Relaxed structures: Fm-3m Pt(100) on Fm-3m Co2MnGa(110)

6 cells of Pt(100) on 2 of Co2MnGa(110), with [011] along [001]; the film is strained by +1.7% and −4.1% in the plane and +1.7% along its normal. The learned potential PET-MAD placed the film on the substrate, for up to three pairs of terminations. DFT then relaxed up to 6 Å on each side of the interface, with the rest of the substrate held and the rest of the film rigid, and the same atoms of each slab alone.

The interface (Co24Ga12Mn12Pt36), relaxed in r2SCAN+rVV10:
84
Lattice="0 5.6599 0 -8.0043 0 0 0 0 35.84" pbc="T T F"
Ga -6.003 0 6.846
Ga -2.001 0 6.846
Co -4.002 1.415 6.846
Co 0 1.415 6.846
Mn -6.003 2.83 6.846
Mn -2.001 2.83 6.846
Co -4.002 4.245 6.846
Co 0 4.245 6.846
Mn -4.002 0 8.847
Mn 0 0 8.847
Co -6.003 1.415 8.847
Co -2.001 1.415 8.847
Ga -4.002 2.83 8.847
Ga 0 2.83 8.847
Co -6.003 4.245 8.847
Co -2.001 4.245 8.847
Ga -6.003 0 10.848
Ga -2.001 0 10.848
Co -4.002 1.415 10.848
Co 0 1.415 10.848
Mn -6.003 2.83 10.848
Mn -2.001 2.83 10.848
Co -4.002 4.245 10.848
Co 0 4.245 10.848
Mn -0.001 0 12.825
Ga -0.001 2.83 12.817
Mn -4.003 0 12.86
Co -6.003 1.411 12.853
Co -2.003 1.411 12.852
Ga -4.003 2.83 12.856
Co -6.003 4.248 12.853
Co -2.003 4.248 12.852
Co -0.003 1.409 14.795
Co -0.003 4.251 14.795
Ga -5.996 0 14.862
Ga -2.016 0 14.862
Co -4.006 1.422 14.877
Mn -6.001 2.83 14.864
Mn -2.01 2.83 14.863
Co -4.006 4.238 14.877
Mn -0.005 0 16.724
Ga -0.005 2.83 16.719
Mn -4.008 0 16.863
Ga -4.008 2.829 16.867
Co -6.024 1.418 16.983
Co -1.993 1.419 16.982
Co -6.024 4.24 16.983
Co -1.993 4.24 16.982
Pt -0.009 1.418 18.824
Pt -0.009 4.242 18.824
Pt -5.439 2.829 19.046
Pt -2.584 2.828 19.045
Pt -5.445 5.659 19.056
Pt -2.576 5.658 19.056
Pt -4.012 1.412 21.073
Pt -4.012 4.242 21.073
Pt -6.682 1.411 21.173
Pt -1.342 1.411 21.173
Pt -6.682 4.24 21.173
Pt -1.342 4.24 21.173
Pt -5.334 2.825 23.147
Pt -2.692 2.825 23.146
Pt -0.011 2.825 23.148
Pt -5.334 5.655 23.143
Pt -2.692 5.655 23.143
Pt -0.011 5.655 23.148
Pt -6.681 1.41 25.139
Pt -4.013 1.41 25.139
Pt -1.345 1.41 25.139
Pt -6.681 4.24 25.139
Pt -4.013 4.24 25.139
Pt -1.345 4.24 25.139
Pt -5.348 2.825 27.13
Pt -2.68 2.825 27.13
Pt -0.011 2.825 27.13
Pt -5.348 5.655 27.13
Pt -2.68 5.655 27.13
Pt -0.011 5.655 27.13
Pt -6.68 1.412 29.075
Pt -4.012 1.412 29.075
Pt -1.344 1.412 29.075
Pt -6.68 4.242 29.075
Pt -4.012 4.242 29.075
Pt -1.344 4.242 29.075

The strained slab of Fm-3m Pt(100) alone (Pt36), relaxed in r2SCAN+rVV10:
36
Lattice="0 5.6599 0 -8.0043 0 0 0 0 23.04" pbc="T T F"
Pt -5.355 2.82 6.576
Pt -2.687 2.818 6.576
Pt -0.019 2.819 6.576
Pt -2.687 5.648 6.576
Pt -0.019 5.649 6.576
Pt -5.355 5.651 6.576
Pt -6.689 1.405 8.531
Pt -4.021 1.404 8.531
Pt -1.353 1.403 8.531
Pt -6.689 4.235 8.53
Pt -4.021 4.234 8.531
Pt -1.353 4.233 8.531
Pt -5.355 2.818 10.516
Pt -2.687 2.817 10.516
Pt -0.019 2.817 10.516
Pt -5.355 5.648 10.516
Pt -2.687 5.647 10.516
Pt -0.019 5.647 10.516
Pt -6.689 1.401 12.513
Pt -4.021 1.401 12.513
Pt -1.353 1.401 12.513
Pt -6.689 4.231 12.513
Pt -4.021 4.231 12.513
Pt -1.353 4.231 12.513
Pt -5.355 2.816 14.504
Pt -2.687 2.816 14.504
Pt -0.019 2.816 14.504
Pt -5.355 5.646 14.504
Pt -2.687 5.646 14.504
Pt -0.019 5.646 14.504
Pt -6.688 1.403 16.449
Pt -4.02 1.403 16.449
Pt -1.351 1.403 16.449
Pt -6.688 4.233 16.449
Pt -4.02 4.233 16.449
Pt -1.351 4.233 16.449
